Relaxed surfaces of CaB4O6F2 (P-1)

Miller indices refer to the conventional cell with roughly a = 6.4 Å, b = 6.4 Å, c = 8.6 Å, alpha = 99.0°, beta = 98.8°, gamma = 119.5°. A slab's termination, or an adsorbate's site, needn't be the most stable one. Unless it was free, the lattice is the bulk crystal's, which may come from another functional.

A (001) slab (16 B, 4 Ca, 8 F and 24 O atoms), relaxed in r2SCAN:
52
Lattice="6.4646 0 0 -3.1966 5.6424 0 0 0 31.3726" pbc="T T F"
F 5.632 1.387 7.533
B -0.394 1.334 8.862
O 0.755 0.376 8.962
O -1.83 3.69 9.051
B 3.719 4.714 9.135
O 0.246 2.607 9.235
B -0.457 3.763 9.248
Ca 2.685 1.79 9.408
O 2.452 4.278 9.405
O 0.111 4.979 9.478
O 4.974 0.951 9.728
B 1.471 5.219 9.951
F 1.449 4.96 11.4
F 2.453 1.771 11.59
B 2.481 1.574 13.05
O 2.189 0.206 13.335
O 3.846 1.831 13.47
O 1.511 2.52 13.586
Ca 1.263 4.991 13.629
B 4.415 3.041 13.697
O 3.709 4.198 13.72
B 0.239 2.098 13.828
O -0.681 3.115 13.903
O -0.071 0.79 13.99
B -2.16 5.47 14.081
F -1.787 5.398 15.502
F 1.218 4.814 15.871
B 1.591 4.743 17.292
O 2.699 3.78 17.383
O 3.309 1.455 17.47
B 2.389 2.472 17.544
O 5.383 0.372 17.653
B 4.677 1.529 17.676
Ca -1.832 5.221 17.744
O 1.117 2.049 17.786
O -1.218 2.738 17.903
O 0.438 4.363 18.037
B 0.147 2.996 18.322
F 0.175 2.799 19.783
F -2.017 5.252 19.973
B -2.04 4.993 21.421
O 4.119 3.619 21.644
O -0.68 5.233 21.895
O 0.176 0.292 21.968
Ca -0.057 2.78 21.964
B 3.085 0.806 22.124
O 2.382 1.963 22.137
B 2.177 5.499 22.238
O 4.458 0.88 22.321
O 1.873 4.194 22.411
B 3.022 3.236 22.511
F 3.46 3.183 23.839

A (100) slab (16 B, 4 Ca, 8 F and 24 O atoms), relaxed in r2SCAN:
52
Lattice="6.4849 0 0 -1.3053 8.668 0 0 0 25.7789" pbc="T T F"
F 1.971 0.268 7.751
O -0.822 7.264 8.34
B 0.463 7.702 8.32
F 1.56 4.719 8.409
Ca 2.16 2.54 8.489
O 4.294 2.371 8.787
O 1.501 7.047 8.824
B 5.371 6.226 9.215
B 1.279 5.748 9.433
O 4.065 5.933 9.412
O -0.036 1.967 9.815
B 5.048 2.004 9.8
O -0.108 5.561 9.852
O 2.146 1.95 10.618
O 2.09 5.482 10.589
B 3.448 5.619 10.594
B 0.727 1.805 11.031
O 4.486 1.577 11.054
B 3.165 1.412 11.348
O 4.194 5.47 11.723
O 0.528 0.632 11.813
F 0.451 2.973 11.895
Ca 0.139 5.142 12.338
O 2.89 0.668 12.454
F 0.352 7.357 12.459
B 1.553 0.128 12.681
B 3.738 5.637 13.097
O 2.402 5.097 13.325
F 3.634 7.076 13.319
Ca 5.152 0.623 13.441
F 4.84 2.792 13.884
O 4.764 5.133 13.966
O 1.097 0.295 14.056
B 2.127 4.353 14.431
B 4.564 3.96 14.747
O 0.806 4.188 14.724
B 1.843 0.146 15.185
O 3.202 0.283 15.19
O 3.146 3.816 15.161
O 5.4 0.204 15.927
B 0.243 3.761 15.979
O 5.328 3.798 15.964
B 4.013 0.017 16.346
O -0.079 8.5 16.367
B 5.1 8.207 16.564
O 0.997 3.394 16.992
O 2.485 7.386 16.955
Ca 3.132 3.226 17.289
F 3.732 1.047 17.37
O 4.808 7.169 17.439
B 3.523 6.731 17.459
F 3.32 5.497 18.028

A (010) slab (16 B, 4 Ca, 8 F and 24 O atoms), relaxed in r2SCAN:
52
Lattice="6.4646 0 0 1.3028 8.6684 0 0 0 26.0403" pbc="T T F"
F 3.748 4.821 7.597
F 3.759 0.438 8.039
O 4.974 6.732 8.103
B 3.846 6.047 8.211
Ca 3.485 2.618 8.558
O 2.754 6.435 8.932
B 5.21 7.918 8.917
O 1.418 2.726 9.008
O 6.537 7.947 9.403
B 2.955 7.466 9.825
O 5.791 3.409 9.913
O 4.168 8.075 9.948
B 0.741 3.244 10.007
O 3.603 3.733 10.519
B 7.092 7.97 10.622
O 2.01 7.845 10.731
B 4.929 3.876 10.865
O 1.274 3.651 11.233
B 2.643 3.445 11.59
F 2.835 1.989 11.839
O 6.381 8.164 11.769
O 5.243 4.429 12.063
Ca 3.957 8.538 12.498
F 3.886 6.29 12.588
O 2.934 4.154 12.791
B 4.146 4.887 12.945
B 6.961 8.152 13.095
O 0.405 0.216 13.25
Ca 0.685 4.501 13.542
F 7.221 6.75 13.453
O 5.864 8.611 13.977
F 0.505 2.382 14.201
O 4.726 4.875 14.271
B 0.697 0.925 14.451
O 2.066 0.72 14.807
B 4.875 0.494 15.175
O 2.632 5.194 15.309
B 4.015 5.07 15.418
O 6.202 0.638 15.521
B 2.598 1.127 16.033
O 4.013 0.962 16.127
O 6.939 4.964 16.093
B 1.687 5.574 16.215
O 4.57 5.092 16.637
O 1.921 1.644 17.032
B 5.897 5.121 17.124
O 1.888 6.605 17.108
Ca 6.32 1.753 17.482
B 7.261 6.992 17.829
O 6.133 6.308 17.937
F 6.045 3.933 18.001
F 7.359 8.218 18.443

A (-111) slab (24 B, 6 Ca, 12 F and 36 O atoms), relaxed in r2SCAN:
78
Lattice="6.5205 0 0 0.6502 10.0679 0 0 0 30.7564" pbc="T T F"
O 0.906 7.977 7.395
O 3.156 7.35 7.897
B 6.23 8.14 8.03
B 1.938 7.745 8.249
O 5.462 7.123 8.369
F 5.937 9.391 8.522
B 4.138 7.046 8.895
F 3.962 5.71 9.381
O 1.651 8.011 9.617
O 3.986 7.942 10.113
O 1.754 3.605 10.346
B 2.721 8.267 10.462
Ca 3.876 4.139 11.014
Ca 6.157 8.814 10.979
B 1.196 4.419 11.195
O 6.363 4.623 11.543
O 2.325 8.925 11.598
F 4.41 2.073 11.788
O 2.092 5.248 11.978
F 6.171 6.949 12.05
O 4.38 9.948 12.159
B 3.044 9.819 12.383
O 5.959 0.458 12.499
B 6.098 5.537 12.625
B 4.612 0.941 12.666
O 4.696 5.378 13
O 1.734 0.454 13.329
B 1.846 5.215 13.376
B 0.323 0.312 13.618
O 0.492 5.518 13.726
F 2.161 3.817 13.833
O 4.294 1.364 14.015
B 4.073 6.118 13.955
O 2.729 6.086 14.146
F 0.758 9.029 14.171
O 6.575 1.262 14.697
O 4.845 6.927 14.777
B 5.296 1.668 14.889
Ca 2.278 2.153 15.304
Ca 0.922 7.162 15.452
B 4.424 7.648 15.867
O 4.875 2.388 15.98
O 3.145 8.053 16.059
F 2.441 0.286 16.585
O 0.471 3.23 16.61
O 5.427 7.952 16.741
B 5.647 3.197 16.802
F 1.039 5.498 16.923
O 2.708 3.798 17.03
B 2.877 9.004 17.138
B 1.354 4.101 17.38
O 1.466 8.862 17.427
O 5.024 3.937 17.756
B 3.622 3.778 18.131
B 5.108 8.374 18.09
O 3.761 8.858 18.257
B 0.806 9.564 18.373
O 5.991 9.436 18.598
F 3.55 2.366 18.707
O 1.108 4.068 18.778
F 5.311 7.243 18.968
O 0.875 0.39 19.158
O 3.357 4.692 19.213
B 2.003 4.896 19.562
Ca 5.844 5.176 19.742
Ca 3.564 0.502 19.777
B 0.478 1.049 20.294
O 1.445 5.711 20.41
O 5.734 1.374 20.644
O 1.549 1.304 21.14
F 5.758 3.605 21.375
B 5.583 2.27 21.862
F 4.434 9.992 22.234
O 4.258 2.192 22.388
B 1.262 1.57 22.508
B 3.49 1.176 22.726
O 6.564 1.966 22.86
O 2.294 1.339 23.361

A (-111) slab (40 B, 10 Ca, 20 F and 60 O atoms), relaxed in r2SCAN:
130
Lattice="6.5205 0 0 0.6502 10.0679 0 0 0 40.0626" pbc="T T F"
O 0.885 8.099 7.427
O 3.136 7.463 7.919
B 6.21 8.25 8.067
B 1.919 7.859 8.275
O 5.44 7.227 8.384
F 5.918 9.491 8.586
B 4.118 7.144 8.912
F 3.939 5.802 9.379
O 1.635 8.112 9.646
O 3.969 8.021 10.144
O 1.769 3.574 10.244
B 2.704 8.345 10.496
Ca 3.905 4.13 10.913
Ca 6.14 8.871 11.033
B 1.219 4.336 11.147
O 6.387 4.577 11.48
O 2.308 8.976 11.648
F 4.339 2.126 11.873
F 6.242 6.918 11.929
O 2.128 5.076 11.986
O 4.365 9.983 12.231
B 3.026 9.864 12.441
O 5.938 0.546 12.541
B 6.124 5.519 12.541
B 4.582 0.994 12.734
O 4.71 5.394 12.886
O 1.709 0.502 13.38
B 1.848 5.148 13.371
B 0.296 0.353 13.655
O 0.493 5.511 13.661
B 4.083 6.133 13.839
F 2.108 3.798 13.964
O 4.268 1.387 14.094
O 2.747 6.06 14.08
F 0.726 9.045 14.139
O 4.854 6.989 14.613
O 6.546 1.254 14.778
B 5.266 1.651 14.984
Ca 2.238 2.112 15.398
Ca 0.94 7.166 15.38
B 4.446 7.673 15.733
O 3.164 8.041 15.96
O 4.841 2.321 16.105
F 2.394 0.229 16.621
O 5.453 7.961 16.605
O 0.405 3.213 16.776
F 1.107 5.447 16.799
B 5.589 3.105 16.972
B 2.894 8.913 17.109
O 2.633 3.694 17.213
B 1.296 4.148 17.443
O 1.49 8.699 17.402
O 4.941 3.744 17.976
B 5.129 8.254 17.998
O 3.791 8.724 18.199
B 3.546 3.511 18.289
B 0.838 9.351 18.395
O 6.027 9.218 18.616
F 5.312 6.991 18.717
F 3.427 2.122 18.763
O 0.973 4.369 18.852
O 0.936 0.106 19.224
O 3.275 4.371 19.45
B 1.985 4.687 19.709
Ca 3.547 0.257 20.002
Ca 5.483 5.201 20.06
B 0.525 0.771 20.353
O 5.754 1.087 20.612
O 1.574 5.352 20.839
O 1.536 1.089 21.21
F 5.602 3.336 21.3
F 4.368 8.535 21.345
O 3.653 6.308 21.447
B 2.322 6.175 21.668
B 5.483 1.947 21.774
O 5.888 6.802 21.863
O 4.088 1.714 22.086
B 4.551 7.271 22.065
B 1.213 1.31 22.62
O 1.669 6.827 22.661
O 6.397 1.764 22.849
B 6.786 6.613 22.954
B 3.441 2.353 23.09
F 1.402 0.011 23.263
O 2.104 2.245 23.287
F 6.635 5.229 23.442
O 4.226 7.565 23.458
O 4.189 3.137 23.958
O 6.516 7.485 24.103
B 5.233 7.853 24.33
Ca 0.271 3.346 24.664
Ca 2.219 8.36 24.682
B 3.764 3.807 25.079
O 2.484 4.204 25.285
O 4.826 8.537 25.449
F 2.434 6.481 25.923
O 4.761 4.071 25.969
O 6.933 9.466 25.982
F 0.401 1.66 26.099
B 5.597 9.393 26.223
B 2.213 5.105 26.407
O 2.666 10.015 26.402
B 0.661 0.31 26.691
O 0.8 4.956 26.682
O 4.32 0.064 27.177
B 4.447 4.464 27.329
O 3.092 4.912 27.521
B 3.556 10.007 27.522
B 6.654 5.662 27.622
O 5.315 5.543 27.832
O 0.381 0.381 28.076
F 3.438 8.608 28.134
F 4.691 3.332 28.19
O 0.851 6.55 28.414
O 2.642 0.881 28.583
B 1.29 1.122 28.916
Ca 3.54 6.655 29.03
Ca 5.125 1.328 29.15
B 6.976 7.18 29.567
O 0.74 1.883 29.818
O 5.711 7.505 29.918
O 1.525 7.414 30.417
F 5.741 9.724 30.684
B 5.562 8.382 31.151
F 3.762 6.035 31.477
O 4.24 8.299 31.679
B 1.241 7.667 31.788
B 3.47 7.276 31.996
O 6.544 8.063 32.144
O 2.275 7.427 32.636

A (001) slab (16 B, 4 Ca, 8 F and 24 O atoms), relaxed in r2SCAN:
52
Lattice="6.4646 0 0 -3.1966 5.6424 0 0 0 31.6089" pbc="T T F"
F 3.817 3.99 7.525
B 3.803 3.798 8.898
O 3.513 2.414 9.244
O -1.303 4.036 9.43
O 2.816 4.75 9.485
O 1.749 0.768 9.636
Ca -0.725 1.577 9.649
B -0.741 5.248 9.634
B 1.553 4.319 9.733
O 1.239 3.003 9.86
O 0.629 5.333 9.854
B 2.353 2.045 9.968
F 2.704 1.995 11.411
F -0.757 1.405 11.839
O 0.752 0.384 13.336
B -0.355 1.343 13.268
O -1.831 3.702 13.396
B 3.712 4.717 13.491
Ca 2.698 1.821 13.645
O 0.241 2.618 13.598
B -0.462 3.779 13.604
O 2.445 4.292 13.749
O 0.111 4.987 13.819
O 4.967 0.966 14.022
B 1.466 5.234 14.287
F 1.457 5.017 15.732
F 2.473 1.792 15.877
B 2.465 1.574 17.322
O 2.16 0.2 17.587
O 3.82 1.821 17.79
O 1.485 2.516 17.86
B 4.393 3.03 18.005
O 3.69 4.19 18.011
Ca 1.233 4.987 17.964
B 0.218 2.091 18.118
O -0.703 3.106 18.213
O -0.09 0.782 18.273
B -2.179 5.466 18.341
F -1.777 5.403 19.77
F 1.227 4.813 20.197
B 1.578 4.763 21.641
O 2.692 3.805 21.749
O 3.301 1.475 21.755
B 2.377 2.489 21.876
O 5.378 0.398 21.973
B 4.671 1.56 21.975
Ca -1.809 5.231 21.96
O 1.114 2.059 22.123
O -1.231 2.772 22.179
O 0.418 4.395 22.365
B 0.128 3.01 22.71
F 0.113 2.819 24.084

A (1-11) slab (24 B, 6 Ca, 12 F and 36 O atoms), relaxed in r2SCAN:
78
Lattice="6.5205 0 0 0.6906 10.0741 0 0 0 30.5696" pbc="T T F"
O 1.678 5.514 7.546
O 6.066 6.351 8.037
B 2.931 5.442 8.053
O 3.707 6.493 8.2
B 0.612 5.638 8.381
F 3.315 4.2 8.548
B 4.956 6.605 8.899
F 5.038 7.948 9.411
O 0.686 4.962 9.634
O 4.962 5.686 10.068
B 6.026 4.897 10.337
O 1.769 0.407 10.554
Ca 4.577 9.599 10.917
Ca 3.163 4.201 10.969
B 1.872 9.524 11.228
O 5.752 3.928 11.277
O 7.044 9.361 11.614
O 2.737 8.488 11.693
F 4.151 1.666 11.815
F 2.576 6.152 11.76
B 6.493 3.321 12.283
O 1.317 3.514 12.331
B 2.398 7.405 12.531
O 5.313 8.321 12.799
B 6.767 8.588 12.804
O 1.05 7.418 13.026
B 4.393 2.333 13.129
O 3.53 3.477 13.14
O 5.811 2.607 13.211
B 2.147 3.37 13.541
O 3.324 7.276 13.684
B 4.635 7.632 13.76
F 7.033 9.478 13.977
O 4.104 1.386 14.197
O 1.848 2.161 14.285
F 1.82 4.487 14.39
B 2.848 1.342 14.713
O 5.36 7.252 14.882
Ca 6.323 1.164 15.315
Ca 1.498 6.546 15.255
O 2.461 0.458 15.688
B 4.973 6.368 15.856
F 6.001 3.223 16.179
O 5.973 5.55 16.285
O 3.717 6.325 16.372
F 1.478 8.307 16.593
B 3.186 0.078 16.81
O 4.497 0.435 16.885
B 5.674 4.341 17.029
O 4.291 4.234 17.429
O 2.01 5.104 17.358
B 3.428 5.377 17.441
O 0.25 0.293 17.543
B 1.745 9.197 17.766
O 3.198 9.464 17.771
B 5.423 0.305 18.039
O 6.504 4.196 18.239
B 1.328 4.389 18.286
F 5.245 1.558 18.809
F 3.67 6.045 18.755
O 5.774 9.297 18.876
O 1.468 8.423 18.956
O 2.069 3.782 19.292
B 6.64 8.26 19.342
Ca 4.658 3.51 19.601
Ca 3.934 8.185 19.652
O 6.052 7.303 20.016
B 1.795 2.813 20.232
O 2.859 2.025 20.501
O 0.614 2.748 20.936
F 3.473 9.836 21.159
B 2.865 1.106 21.67
F 4.506 3.51 22.022
B 0.689 2.073 22.188
O 4.114 1.218 22.37
O 1.755 1.36 22.532
B 4.89 2.269 22.516
O 6.143 2.197 23.023
